Relaxed structures: AgS2

One point defect at a time was put into AgS2: S vacancy; Ag-on-S antisite; Ag vacancy. The perfect cell has 24 atoms. Its lattice was held, and the atoms relaxed.

AgS2 (Pa-3), relaxed in r2SCAN (our DFT code):
{"group": "Pa-3", "cell": {"a": 6.196}, "sites": [["Ag", "4a", 0, 0, 0], ["S", "8c", 0.0936, 0.5936, 0.9064]]}

AgS2 (Pa-3), relaxed in PBEsol (our DFT code):
{"group": "Pa-3", "cell": {"a": 6.103}, "sites": [["Ag", "4a", 0, 0, 0], ["S", "8c", 0.0954, 0.5954, 0.9046]]}

AgS2 (Pa-3), relaxed in r2SCAN+D4 (our DFT code):
{"group": "Pa-3", "cell": {"a": 6.163}, "sites": [["Ag", "4a", 0, 0, 0], ["S", "8c", 0.094, 0.594, 0.906]]}

AgS2 (Pa-3), relaxed in LDA (CP2K):
{"group": "Pa-3", "cell": {"a": 6.056}, "sites": [["Ag", "4a", 0, 0, 0], ["S", "8c", 0.0958, 0.5958, 0.9042]]}

A neutral S vacancy in AgS2 (Pa-3), 24-atom cell, relaxed in r2SCAN (our DFT code):
{"group": "R3", "cell": {"a": 8.763, "c": 21.465}, "sites": [["Ag", "3a", 0, 0, 0.5003], ["Ag", "3a", 0, 0, 0.9989], ["Ag", "9b", 0.1674, 0.336, 0.8324], ["Ag", "9b", 0.1711, 0.3457, 0.335], ["S", "3a", 0, 0, 0.2105], ["S", "3a", 0, 0, 0.3036], ["S", "3a", 0, 0, 0.7029], ["S", "9b", 0.0399, 0.7736, 0.0695], ["S", "9b", 0.0429, 0.7637, 0.564], ["S", "9b", 0.0983, 0.389, 0.1006], ["S", "9b", 0.1096, 0.4037, 0.5938]]}

A neutral S vacancy in AgS2 (Pa-3), 24-atom cell, relaxed in PBEsol (our DFT code):
{"group": "R3", "cell": {"a": 8.631, "c": 21.141}, "sites": [["Ag", "3a", 0, 0, 0.5], ["Ag", "3a", 0, 0, 0.9992], ["Ag", "9b", 0.1681, 0.3382, 0.8328], ["Ag", "9b", 0.1702, 0.3444, 0.3345], ["S", "3a", 0, 0, 0.2094], ["S", "3a", 0, 0, 0.3043], ["S", "3a", 0, 0, 0.7024], ["S", "9b", 0.0373, 0.7708, 0.0689], ["S", "9b", 0.0396, 0.7629, 0.5643], ["S", "9b", 0.0975, 0.3912, 0.1004], ["S", "9b", 0.1078, 0.4038, 0.5947]]}

A neutral S vacancy in AgS2 (Pa-3), 24-atom cell, relaxed in r2SCAN+D4 (our DFT code):
{"group": "R3", "cell": {"a": 8.715, "c": 21.348}, "sites": [["Ag", "3a", 0, 0, 0.5003], ["Ag", "3a", 0, 0, 0.9989], ["Ag", "9b", 0.1665, 0.3337, 0.832], ["Ag", "9b", 0.171, 0.3458, 0.335], ["S", "3a", 0, 0, 0.2097], ["S", "3a", 0, 0, 0.3031], ["S", "3a", 0, 0, 0.7049], ["S", "9b", 0.0398, 0.7732, 0.0692], ["S", "9b", 0.0421, 0.7636, 0.5643], ["S", "9b", 0.0984, 0.39, 0.1004], ["S", "9b", 0.1088, 0.4034, 0.5941]]}

A neutral S vacancy in AgS2 (Pa-3), 24-atom cell, relaxed in LDA (CP2K):
{"group": "R3", "cell": {"a": 8.565, "c": 20.98}, "sites": [["Ag", "3a", 0, 0, 0.4999], ["Ag", "3a", 0, 0, 0.9992], ["Ag", "9b", 0.168, 0.3373, 0.8326], ["Ag", "9b", 0.1705, 0.3449, 0.3344], ["S", "3a", 0, 0, 0.208], ["S", "3a", 0, 0, 0.3032], ["S", "3a", 0, 0, 0.7055], ["S", "9b", 0.0375, 0.7701, 0.0684], ["S", "9b", 0.0387, 0.7636, 0.5648], ["S", "9b", 0.0976, 0.3926, 0.1], ["S", "9b", 0.1065, 0.4027, 0.5953]]}

A neutral Ag-on-S antisite in AgS2 (Pa-3), 24-atom cell, relaxed in r2SCAN (our DFT code):
{"group": "R3", "cell": {"a": 8.763, "c": 21.465}, "sites": [["Ag", "3a", 0, 0, 0.4986], ["Ag", "3a", 0, 0, 0.8097], ["Ag", "3a", 0, 0, 0.9993], ["Ag", "9b", 0.1669, 0.3406, 0.3338], ["Ag", "9b", 0.1755, 0.3556, 0.8342], ["S", "3a", 0, 0, 0.2122], ["S", "3a", 0, 0, 0.3059], ["S", "3a", 0, 0, 0.6969], ["S", "9b", 0.0368, 0.7623, 0.5639], ["S", "9b", 0.0404, 0.7743, 0.0687], ["S", "9b", 0.0975, 0.3886, 0.0997], ["S", "9b", 0.1163, 0.407, 0.5922]]}

A neutral Ag-on-S antisite in AgS2 (Pa-3), 24-atom cell, relaxed in PBEsol (our DFT code):
{"group": "R3", "cell": {"a": 8.631, "c": 21.141}, "sites": [["Ag", "3a", 0, 0, 0.4984], ["Ag", "3a", 0, 0, 0.809], ["Ag", "3a", 0, 0, 0], ["Ag", "9b", 0.1658, 0.3397, 0.3334], ["Ag", "9b", 0.1757, 0.3563, 0.8346], ["S", "3a", 0, 0, 0.2111], ["S", "3a", 0, 0, 0.3067], ["S", "3a", 0, 0, 0.6956], ["S", "9b", 0.0338, 0.7618, 0.5641], ["S", "9b", 0.0375, 0.7711, 0.0683], ["S", "9b", 0.0966, 0.3907, 0.0996], ["S", "9b", 0.1147, 0.4075, 0.5931]]}

A neutral Ag-on-S antisite in AgS2 (Pa-3), 24-atom cell, relaxed in r2SCAN+D4 (our DFT code):
{"group": "R3", "cell": {"a": 8.715, "c": 21.348}, "sites": [["Ag", "3a", 0, 0, 0.4985], ["Ag", "3a", 0, 0, 0.8103], ["Ag", "3a", 0, 0, 0.9994], ["Ag", "9b", 0.1665, 0.3404, 0.3337], ["Ag", "9b", 0.1757, 0.3559, 0.8341], ["S", "3a", 0, 0, 0.2121], ["S", "3a", 0, 0, 0.3061], ["S", "3a", 0, 0, 0.697], ["S", "9b", 0.0361, 0.7623, 0.564], ["S", "9b", 0.04, 0.7736, 0.0684], ["S", "9b", 0.0974, 0.3893, 0.0996], ["S", "9b", 0.1157, 0.4068, 0.5924]]}

A neutral Ag-on-S antisite in AgS2 (Pa-3), 24-atom cell, relaxed in LDA (CP2K):
{"group": "R3", "cell": {"a": 8.565, "c": 20.98}, "sites": [["Ag", "3a", 0, 0, 0.0001], ["Ag", "3a", 0, 0, 0.4981], ["Ag", "3a", 0, 0, 0.8093], ["Ag", "9b", 0.1659, 0.3392, 0.3332], ["Ag", "9b", 0.1757, 0.3554, 0.8347], ["S", "3a", 0, 0, 0.21], ["S", "3a", 0, 0, 0.306], ["S", "3a", 0, 0, 0.6955], ["S", "9b", 0.0337, 0.7626, 0.5644], ["S", "9b", 0.0374, 0.7703, 0.068], ["S", "9b", 0.0966, 0.3916, 0.0994], ["S", "9b", 0.1129, 0.4062, 0.5939]]}

A neutral Ag vacancy in AgS2 (Pa-3), 24-atom cell, relaxed in r2SCAN (our DFT code):
{"group": "R-3", "cell": {"a": 8.763, "c": 21.465}, "sites": [["Ag", "3b", 0, 0, 0.5], ["Ag", "9d", 0, 0.5, 0.5], ["Ag", "9e", 0, 0.5, 0], ["S", "6c", 0, 0, 0.2022], ["S", "6c", 0, 0, 0.2957], ["S", "18f", 0.0345, 0.7568, 0.0692], ["S", "18f", 0.0512, 0.7856, 0.5667]]}

A neutral Ag vacancy in AgS2 (Pa-3), 24-atom cell, relaxed in PBEsol (our DFT code):
{"group": "R-3", "cell": {"a": 8.631, "c": 21.141}, "sites": [["Ag", "3b", 0, 0, 0.5], ["Ag", "9d", 0, 0.5, 0.5], ["Ag", "9e", 0, 0.5, 0], ["S", "6c", 0, 0, 0.2013], ["S", "6c", 0, 0, 0.2967], ["S", "18f", 0.0329, 0.758, 0.0684], ["S", "18f", 0.0479, 0.7824, 0.5667]]}

A neutral Ag vacancy in AgS2 (Pa-3), 24-atom cell, relaxed in r2SCAN+D4 (our DFT code):
{"group": "R-3", "cell": {"a": 8.715, "c": 21.348}, "sites": [["Ag", "3b", 0, 0, 0.5], ["Ag", "9d", 0, 0.5, 0.5], ["Ag", "9e", 0, 0.5, 0], ["S", "6c", 0, 0, 0.2021], ["S", "6c", 0, 0, 0.296], ["S", "18f", 0.0347, 0.7594, 0.0686], ["S", "18f", 0.0501, 0.7839, 0.5667]]}

A neutral Ag vacancy in AgS2 (Pa-3), 24-atom cell, relaxed in LDA (CP2K):
{"group": "R-3", "cell": {"a": 8.565, "c": 20.98}, "sites": [["Ag", "3b", 0, 0, 0.5], ["Ag", "9d", 0, 0.5, 0.5], ["Ag", "9e", 0, 0.5, 0], ["S", "6c", 0, 0, 0.2012], ["S", "6c", 0, 0, 0.297], ["S", "18f", 0.0338, 0.762, 0.0675], ["S", "18f", 0.0463, 0.7801, 0.5669]]}
